Relaxed structures from a DFT study of Rh(111) under a methylated silica monolayer that faces it with 4 hydroxyl groups per Si8O12 cell

They can include metastable forms and reference structures, such as a clean host or a free molecule. Learned potentials proposed many of the starting structures, and made any amorphous part.

A slab (C4H16O16Rh52Si8), relaxed in r2SCAN+rVV10 with the first 26 atoms held:
96
Lattice="9.3751 2.3197 0 -6.6965 6.9592 0 0 0 30" pbc="T T F"
Rh 0 0 7.5
Rh -1.339 2.32 7.5
Rh 1.339 2.32 7.5
Rh 4.018 2.32 7.5
Rh 6.697 2.32 7.5
Rh -2.679 4.639 7.5
Rh 0 4.639 7.5
Rh 2.679 4.639 7.5
Rh 5.357 4.639 7.5
Rh -4.018 6.959 7.5
Rh -1.339 6.959 7.5
Rh 1.339 6.959 7.5
Rh 4.018 6.959 7.5
Rh 0 1.546 9.687
Rh 2.679 1.546 9.687
Rh 5.357 1.546 9.687
Rh -1.339 3.866 9.687
Rh 1.339 3.866 9.687
Rh 4.018 3.866 9.687
Rh 6.697 3.866 9.687
Rh -5.357 6.186 9.687
Rh -2.679 6.186 9.687
Rh 0 6.186 9.687
Rh 2.679 6.186 9.687
Rh 5.357 6.186 9.687
Rh 1.339 8.506 9.687
Rh 1.341 0.777 11.829
Rh 5.352 3.096 11.824
Rh 8.035 3.097 11.831
Rh -4.013 5.413 11.825
Rh -1.335 5.409 11.831
Rh 4.017 5.41 11.838
Rh -2.68 7.736 11.834
Rh 0.001 7.729 11.82
Rh 2.678 7.733 11.827
Rh -2.672 3.089 11.852
Rh -0.007 3.088 11.862
Rh 2.675 3.1 11.854
Rh 1.346 5.401 11.85
Rh 1.341 2.305 13.994
Rh 4.022 2.309 13.997
Rh 6.683 2.315 13.955
Rh 5.361 4.64 13.98
Rh -2.678 4.655 13.993
Rh -0.009 4.651 13.996
Rh -6.687 6.957 13.98
Rh -4.013 6.96 14
Rh -1.339 6.959 13.996
Rh 1.331 6.967 13.981
Rh 4.034 6.977 13.965
Rh -1.342 2.321 14.076
Rh 2.681 4.641 14.061
H 3.12 7.917 16.038
H 0.307 8.126 15.968
O 2.893 4.834 16.262
O -1.448 1.929 16.395
H 7.72 3.29 16.386
H 3.039 5.793 16.454
O 3.355 7.412 16.856
O 0.369 8.556 16.86
O 3.378 2.452 17.32
Si 2.728 3.901 17.59
O -4.183 6.898 17.588
Si -1.916 2.621 17.8
O -1.352 4.13 17.912
O 5.848 4.971 17.918
O 1.188 3.675 18.011
Si -5.317 5.872 18.102
O 0.423 6.176 18.069
Si -0.143 7.69 18.138
Si 3.434 1.108 18.246
O -1.736 7.548 18.264
Si 0.037 4.678 18.57
O 3.428 4.693 18.824
O -1.36 1.741 19.047
O -6.387 6.698 18.968
Si 4.846 5.433 19.118
O 4.671 7.046 19.065
O 0.422 8.512 19.422
Si 8.345 2.601 19.682
C 2.894 1.475 19.977
H 1.898 1.919 19.99
C -0.058 4.648 20.411
H 3.585 2.172 20.456
H -3.829 7.519 20.574
H -0.288 3.645 20.774
H 0.894 4.964 20.845
C 5.439 4.961 20.795
H -0.835 5.328 20.77
H 5.586 3.881 20.861
H -2.989 3.128 21.036
C 8.615 2.769 21.493
H 4.704 5.253 21.549
H 0.064 1.136 21.7
H 2.174 8.76 21.929
H 7.726 3.144 22.002

A slab (C4H16O16Rh52Si8), relaxed in r2SCAN+rVV10 with the first 26 atoms held:
96
Lattice="9.3751 2.3197 0 -6.6965 6.9592 0 0 0 30" pbc="T T F"
Rh 0 0 7.5
Rh -1.339 2.32 7.5
Rh 1.339 2.32 7.5
Rh 4.018 2.32 7.5
Rh 6.697 2.32 7.5
Rh -2.679 4.639 7.5
Rh 0 4.639 7.5
Rh 2.679 4.639 7.5
Rh 5.357 4.639 7.5
Rh -4.018 6.959 7.5
Rh -1.339 6.959 7.5
Rh 1.339 6.959 7.5
Rh 4.018 6.959 7.5
Rh 0 1.546 9.687
Rh 2.679 1.546 9.687
Rh 5.357 1.546 9.687
Rh -1.339 3.866 9.687
Rh 1.339 3.866 9.687
Rh 4.018 3.866 9.687
Rh 6.697 3.866 9.687
Rh -5.357 6.186 9.687
Rh -2.679 6.186 9.687
Rh 0 6.186 9.687
Rh 2.679 6.186 9.687
Rh 5.357 6.186 9.687
Rh 1.339 8.506 9.687
Rh 1.342 0.771 11.828
Rh -2.678 3.093 11.824
Rh 0.001 3.095 11.83
Rh 2.683 3.108 11.848
Rh 5.356 3.09 11.826
Rh 8.037 3.092 11.831
Rh 1.339 5.412 11.841
Rh 4.012 5.414 11.84
Rh -2.681 7.731 11.833
Rh -0.004 7.727 11.828
Rh 2.681 7.731 11.833
Rh -4.007 5.405 11.86
Rh -1.348 5.409 11.853
Rh 5.351 4.629 13.946
Rh -0.002 0.003 14.001
Rh -1.331 2.3 13.979
Rh 1.35 2.302 13.971
Rh 4.024 2.312 13.995
Rh 6.7 2.313 13.995
Rh -0.008 4.641 13.977
Rh -4.02 6.964 13.999
Rh -1.343 6.97 13.999
Rh 1.326 6.979 13.986
Rh 4.012 6.976 13.993
Rh -2.679 4.62 14.071
Rh 2.672 4.662 14.057
H 5.341 3.451 16.005
H 0.279 2.41 16.061
O -2.619 4.006 16.342
O 2.445 4.803 16.313
H 6.243 5.494 16.444
H 1.82 4.055 16.475
O 0.728 2.757 16.869
O 5.475 3.882 16.886
O -0.946 5.705 17.406
O 3.879 6.82 17.358
Si 2.618 5.832 17.573
O -5.447 7.188 17.633
Si -2.197 4.749 17.73
O -0.805 8.34 17.732
O 1.358 6.814 17.787
Si 1.226 1.778 18.075
Si 5.912 2.938 18.139
Si -0.202 6.907 18.206
O -3.381 5.683 18.313
Si -5 5.759 18.283
O 2.692 2.276 18.531
O 7.39 3.328 18.664
O -1.83 3.654 18.863
O 2.806 4.915 18.904
O 0.265 2.051 19.359
O 4.91 3.301 19.369
Si -1.343 2.245 19.506
Si 3.295 3.465 19.47
C -0.395 6.718 20.034
C 3.718 7.972 20.005
H 2.63 8.062 20.014
H -1.452 6.696 20.312
H 0.071 5.791 20.379
H 3.99 7.026 20.477
H -5.249 6.468 20.609
H 0.075 7.55 20.565
C 2.784 3.327 21.23
C -1.8 2.202 21.286
H 1.7 3.399 21.324
H 6.492 4.585 21.402
H 3.097 2.369 21.651
H -1.348 3.037 21.826
H 7.914 3.594 21.751
H 3.235 4.122 21.827

A slab (C4H16O16Rh52Si8), relaxed in r2SCAN+rVV10 with the first 26 atoms held:
96
Lattice="9.3751 2.3197 0 -6.6965 6.9592 0 0 0 30" pbc="T T F"
Rh 0 0 7.5
Rh -1.339 2.32 7.5
Rh 1.339 2.32 7.5
Rh 4.018 2.32 7.5
Rh 6.697 2.32 7.5
Rh -2.679 4.639 7.5
Rh 0 4.639 7.5
Rh 2.679 4.639 7.5
Rh 5.357 4.639 7.5
Rh -4.018 6.959 7.5
Rh -1.339 6.959 7.5
Rh 1.339 6.959 7.5
Rh 4.018 6.959 7.5
Rh 0 1.546 9.687
Rh 2.679 1.546 9.687
Rh 5.357 1.546 9.687
Rh -1.339 3.866 9.687
Rh 1.339 3.866 9.687
Rh 4.018 3.866 9.687
Rh 6.697 3.866 9.687
Rh -5.357 6.186 9.687
Rh -2.679 6.186 9.687
Rh 0 6.186 9.687
Rh 2.679 6.186 9.687
Rh 5.357 6.186 9.687
Rh 1.339 8.506 9.687
Rh 1.34 0.77 11.835
Rh -2.68 3.094 11.831
Rh 0.001 3.09 11.829
Rh 2.681 3.093 11.829
Rh 5.363 3.094 11.842
Rh 8.037 3.094 11.843
Rh -1.342 5.413 11.833
Rh 1.336 5.416 11.819
Rh 4.017 5.415 11.838
Rh -2.682 7.725 11.822
Rh 2.681 7.737 11.835
Rh -4.034 5.403 11.871
Rh -0.004 7.75 11.85
Rh 1.334 6.951 13.947
Rh 0.019 0.01 13.99
Rh -1.325 2.338 13.986
Rh 1.345 2.323 14.002
Rh 4.013 2.298 13.97
Rh -2.665 4.643 14.004
Rh 0 4.633 13.993
Rh 2.669 4.618 13.979
Rh 5.362 4.648 13.973
Rh -1.344 6.95 13.992
Rh -4.013 6.964 14
Rh 6.718 2.325 14.059
Rh 4.011 6.946 14.072
H 0.293 6.403 16.006
H 3.578 3.293 16.054
O 6.727 2.611 16.312
O 3.502 6.591 16.341
H 2.526 6.625 16.446
H 5.766 2.782 16.474
O 4.098 3.078 16.866
O 0.743 6.491 16.885
O 9.192 2.374 17.355
O 5.812 5.991 17.405
O 2.164 1.366 17.632
Si 7.705 2.971 17.572
O -1.209 4.87 17.725
Si 4.362 6.603 17.727
O -1.448 2.233 17.789
Si 3.497 2.159 18.071
Si 0.146 5.635 18.134
Si -2.148 3.632 18.204
O -4.788 5.779 18.297
Si -5.54 7.216 18.277
O -2.038 8.094 18.528
O 1.229 4.555 18.656
O 7.006 2.348 18.903
O 3.593 5.749 18.866
O 3.257 3.13 19.355
O -0.047 6.679 19.368
Si 2.618 4.618 19.504
Si -0.707 8.163 19.468
C 0.737 0.759 20.004
H 0.261 1.741 20.021
C -2.407 3.71 20.031
H -2.955 4.614 20.307
H 6.4 5.163 20.379
H 0.063 0.041 20.474
H 1.649 0.818 20.605
H -1.451 3.722 20.561
C 5.612 1.578 21.227
H 5.138 2.556 21.321
C 2.347 4.988 21.283
H 1.857 5.956 21.4
H -1.763 7.791 21.645
H 1.714 4.228 21.746
H 3.294 5.016 21.825
H -0.172 8.538 21.826

A slab (C4H16O16Rh52Si8), relaxed in r2SCAN+rVV10 with the first 26 atoms held:
96
Lattice="9.3751 2.3197 0 -6.6965 6.9592 0 0 0 30" pbc="T T F"
Rh 0 0 7.5
Rh -1.339 2.32 7.5
Rh 1.339 2.32 7.5
Rh 4.018 2.32 7.5
Rh 6.697 2.32 7.5
Rh -2.679 4.639 7.5
Rh 0 4.639 7.5
Rh 2.679 4.639 7.5
Rh 5.357 4.639 7.5
Rh -4.018 6.959 7.5
Rh -1.339 6.959 7.5
Rh 1.339 6.959 7.5
Rh 4.018 6.959 7.5
Rh 0 1.546 9.687
Rh 2.679 1.546 9.687
Rh 5.357 1.546 9.687
Rh -1.339 3.866 9.687
Rh 1.339 3.866 9.687
Rh 4.018 3.866 9.687
Rh 6.697 3.866 9.687
Rh -5.357 6.186 9.687
Rh -2.679 6.186 9.687
Rh 0 6.186 9.687
Rh 2.679 6.186 9.687
Rh 5.357 6.186 9.687
Rh 1.339 8.506 9.687
Rh 1.345 0.775 11.834
Rh -2.678 3.097 11.834
Rh 0 3.098 11.849
Rh 2.679 3.089 11.827
Rh 5.355 3.092 11.833
Rh 8.032 3.097 11.825
Rh -4.01 5.422 11.842
Rh 1.337 5.408 11.836
Rh 4.021 5.414 11.823
Rh -0.004 7.729 11.83
Rh 2.679 7.73 11.825
Rh -1.33 5.408 11.864
Rh -2.685 7.724 11.857
Rh -1.353 2.306 13.996
Rh 1.344 2.317 13.978
Rh 4.024 2.325 13.995
Rh 6.693 2.32 13.996
Rh 9.362 2.325 13.955
Rh -2.691 4.63 13.992
Rh 2.7 4.631 13.964
Rh 5.356 4.637 14.001
Rh -1.334 6.97 13.999
Rh 1.336 6.971 13.98
Rh 4.014 6.951 13.98
Rh -0.005 4.632 14.064
Rh -4.022 6.961 14.071
H 3.064 5.869 16.029
H 1.866 8.41 15.959
O 0.277 4.532 16.264
H -5.333 6.57 16.4
O -4.401 6.877 16.396
H 1.183 4.88 16.456
O 2.753 5.411 16.849
O 2.267 8.565 16.854
O -1.543 2.92 17.32
Si -0.614 4.207 17.592
O 5.228 4.685 17.588
Si 2.679 0.67 17.794
O 1.93 2.097 17.913
O -2.423 7.869 17.899
O -1.578 5.431 18.011
Si 3.789 5.214 18.091
O 0.228 7.326 18.059
Si 1.259 8.572 18.129
Si 6.705 4.499 18.243
O 7.039 2.922 18.255
Si -1.267 6.929 18.562
O 0.42 4 18.829
O 4.028 6.584 18.894
O -4.518 6.726 19.049
Si 1.789 3.175 19.126
O 3.073 4.17 19.101
O 2.252 8.488 19.414
Si 3.787 7.984 19.657
C -2.622 2.823 19.976
H -2.732 3.908 19.997
C -1.341 7.008 20.402
H -1.672 2.567 20.452
H 5.948 4.707 20.573
C 1.679 2.411 20.797
H -0.595 6.341 20.842
H -2.327 6.714 20.768
H -1.136 8.022 20.754
H 0.828 1.729 20.853
H 2.582 1.847 21.04
C 4.071 7.797 21.464
H 1.546 3.187 21.553
H -4.288 5.132 21.665
H 3.38 7.062 21.881
H -5.454 6.42 21.992

A slab (C4H16O16Rh52Si8), relaxed in r2SCAN+rVV10 with the first 26 atoms held:
96
Lattice="9.3751 2.3197 0 -6.6965 6.9592 0 0 0 30" pbc="T T F"
Rh 0 0 7.5
Rh -1.339 2.32 7.5
Rh 1.339 2.32 7.5
Rh 4.018 2.32 7.5
Rh 6.697 2.32 7.5
Rh -2.679 4.639 7.5
Rh 0 4.639 7.5
Rh 2.679 4.639 7.5
Rh 5.357 4.639 7.5
Rh -4.018 6.959 7.5
Rh -1.339 6.959 7.5
Rh 1.339 6.959 7.5
Rh 4.018 6.959 7.5
Rh 0 1.546 9.687
Rh 2.679 1.546 9.687
Rh 5.357 1.546 9.687
Rh -1.339 3.866 9.687
Rh 1.339 3.866 9.687
Rh 4.018 3.866 9.687
Rh 6.697 3.866 9.687
Rh -5.357 6.186 9.687
Rh -2.679 6.186 9.687
Rh 0 6.186 9.687
Rh 2.679 6.186 9.687
Rh 5.357 6.186 9.687
Rh 1.339 8.506 9.687
Rh 1.338 0.775 11.829
Rh -2.679 3.092 11.831
Rh -0.003 3.097 11.842
Rh 2.687 3.094 11.822
Rh 8.035 3.092 11.838
Rh -4.016 5.415 11.829
Rh -1.34 5.413 11.844
Rh 4.019 5.411 11.832
Rh -2.676 7.734 11.835
Rh -0.005 7.733 11.835
Rh 2.678 7.728 11.819
Rh 5.374 3.084 11.871
Rh 1.327 5.4 11.85
Rh 1.349 6.958 13.948
Rh -1.349 2.32 13.974
Rh 1.361 2.326 13.97
Rh 4.012 2.322 14.001
Rh -2.7 4.643 13.987
Rh 2.69 4.64 13.992
Rh 5.348 4.65 14.004
Rh -6.673 6.962 13.979
Rh -4.023 6.963 14.002
Rh -1.357 6.97 13.99
Rh 4.024 6.962 13.993
Rh 6.712 2.321 14.072
Rh -0.015 4.655 14.059
H 2.36 6.338 16.006
H 0.734 1.454 16.057
O 7.286 2.062 16.343
O -0.257 4.523 16.313
H 1.048 8.159 16.447
H 0.079 3.607 16.475
O 0.661 2.015 16.868
O 2.059 6.682 16.885
O 6.654 4.363 17.407
O -1.278 6.778 17.361
O 3.109 1.196 17.635
Si -1.055 5.191 17.575
Si 6.848 2.801 17.729
O 4.437 5.799 17.729
O -2.537 4.594 17.792
Si 1.756 1.954 18.074
Si 3.097 6.593 18.136
Si 5.978 5.607 18.207
O 5.441 2.247 18.302
Si -2.124 7.837 18.281
O 2.062 3.472 18.531
O 3.492 8.07 18.658
O 7.973 2.562 18.867
O -0.165 4.894 18.905
O 1.035 1.26 19.357
O 2.287 5.905 19.369
Si 1.335 4.589 19.47
Si -6.631 6.922 19.505
C 6.041 5.343 20.034
H -2.964 6.321 20.025
C -2.349 7.224 20.008
H 5.533 4.416 20.31
H -2.3 2.967 20.382
H -1.39 6.996 20.478
H 3.842 1.025 20.61
H 5.55 6.164 20.563
C 1.202 4.077 21.23
H 0.597 3.174 21.324
C 2.559 8.822 21.285
H 1.963 7.916 21.402
H 2.189 3.869 21.647
H -5.841 6.33 21.745
H 8.762 2.671 21.828
H 0.74 4.865 21.828

A slab (C4H16O16Si8), relaxed in r2SCAN+rVV10 with the first 44 atoms held:
44
Lattice="9.3751 2.3197 0 -6.6965 6.9592 0 0 0 30" pbc="T T F"
Si 4.37 6.49 17.8
O 6.882 2.58 16.418
H 5.945 2.838 16.371
H 3.681 3.939 16.384
H 2.589 6.342 16.421
H 0.317 7.402 16.385
O 3.528 6.09 16.471
O 4.011 3.058 16.612
O 0.653 6.527 16.632
O 2.137 1.382 17.606
O 9.186 2.322 17.567
O -1.238 4.879 17.643
O 5.819 5.802 17.627
Si 7.733 3.004 17.734
Si 3.463 2.253 17.917
Si 0.101 5.735 17.943
O -1.337 2.255 17.953
O -4.693 5.735 18.05
Si -2.085 3.65 18.302
Si -5.441 7.152 18.292
O 4.656 1.255 18.359
O 1.284 4.724 18.383
O 6.957 2.44 19.057
O 3.581 5.907 19.106
O 3.237 3.259 19.174
O -0.105 6.752 19.195
Si 2.531 4.701 19.431
Si -0.797 8.209 19.414
C 1.052 0.54 20.095
C -2.223 3.9 20.126
H 0.483 1.461 20.245
H -2.799 4.802 20.346
H 2.02 0.664 20.586
H -2.727 3.051 20.594
H -1.239 4.011 20.588
H -6.179 6.685 20.588
C 5.367 1.431 21.163
C 1.997 4.829 21.185
H 4.84 2.375 21.307
H 1.441 5.754 21.349
H 1.354 3.99 21.457
H -1.998 7.578 21.452
H -0.467 8.373 21.832
H 2.859 4.825 21.854
